Relaxed structures: In0.5625Al0.0625Ga0.375As/In0.5625Al0.3125Ga0.125As on InP(001)

Each layer is strained to the substrate's lattice, and an alloy is one quasirandom cell.

A superlattice of the two layers (Al8As48Ga11In29), relaxed in r2SCAN:
96
Lattice="8.3226 0 0 0 8.3226 0 0 0 35.4311" pbc="T T T"
In 8.257 0.017 0.736
Al 4.221 4.148 0.736
In 8.268 4.153 0.727
In 4.217 0.01 0.789
As 2.179 4.158 2.087
As 6.148 4.08 2.255
As 2.061 8.313 2.252
As 6.253 0.088 2.418
In 2.092 2.135 3.737
In 2.093 6.174 3.748
Ga 6.232 2.143 3.76
In 6.232 6.188 3.806
As 4.263 2.176 5.218
As 8.223 2.188 5.2
As 0.016 6.132 5.332
As 4.146 6.139 5.352
In 4.194 0.036 6.723
In 8.287 0.037 6.724
Ga 4.193 4.116 6.723
Ga 8.292 4.119 6.717
As 2.08 4.051 8.036
As 6.244 4.153 8.139
As 2.089 0.103 8.23
As 6.23 8.316 8.332
Ga 2.094 2.134 9.566
Ga 6.233 2.126 9.582
In 2.099 6.184 9.585
Ga 6.232 6.185 9.594
As 0.006 2.104 10.889
As 4.159 2.2 10.951
As 8.219 6.232 11.006
As 4.272 6.127 11.071
In 4.189 0.042 12.452
In 8.283 0.049 12.505
Al 4.193 4.122 12.486
In 8.292 4.125 12.519
As 2.192 4.157 13.895
As 6.132 4.042 13.992
As 2.098 8.321 13.999
As 6.209 0.123 14.097
In 2.12 2.114 15.521
Ga 6.196 2.12 15.516
In 2.129 6.204 15.518
In 6.204 6.211 15.465
As 8.21 2.107 16.909
As 4.27 2.172 17.041
As 8.303 6.227 16.984
As 4.195 6.153 17.114
In 4.221 0.018 18.544
In 8.247 0.024 18.494
Ga 4.222 4.148 18.514
In 8.259 4.147 18.534
As 2.189 4.15 19.868
As 2.06 0.004 19.977
As 6.128 4.167 20.083
As 6.248 0.001 20.193
In 2.115 2.111 21.473
Ga 6.202 2.114 21.489
In 2.117 6.205 21.481
Al 6.207 6.216 21.496
As 8.228 2.191 22.869
As 8.217 6.132 22.896
As 4.252 2.079 22.985
As 4.272 6.244 23.011
Al 4.208 0.015 24.344
In 8.269 0.015 24.335
Al 4.206 4.147 24.333
Al 8.272 4.146 24.325
As 2.076 4.155 25.591
As 2.186 0.001 25.711
As 6.241 4.06 25.731
As 6.124 0.1 25.854
In 2.116 2.119 27.241
Al 6.213 2.12 27.245
In 2.122 6.199 27.232
In 6.216 6.204 27.236
As 8.217 2.077 28.644
As 8.322 6.255 28.736
As 4.274 2.202 28.753
As 4.18 6.127 28.842
In 4.213 0.025 30.225
In 8.27 4.142 30.242
In 8.257 0.029 30.275
Ga 4.216 4.144 30.269
As 2.175 4.146 31.614
As 2.096 0.008 31.717
As 6.151 4.165 31.809
As 6.206 0.003 31.914
In 2.124 2.11 33.222
Ga 6.197 2.112 33.216
In 2.129 6.207 33.219
Al 6.204 6.219 33.221
As 8.221 2.092 34.587
As 8.218 6.237 34.603
As 4.264 2.166 34.728
As 4.282 6.152 34.744
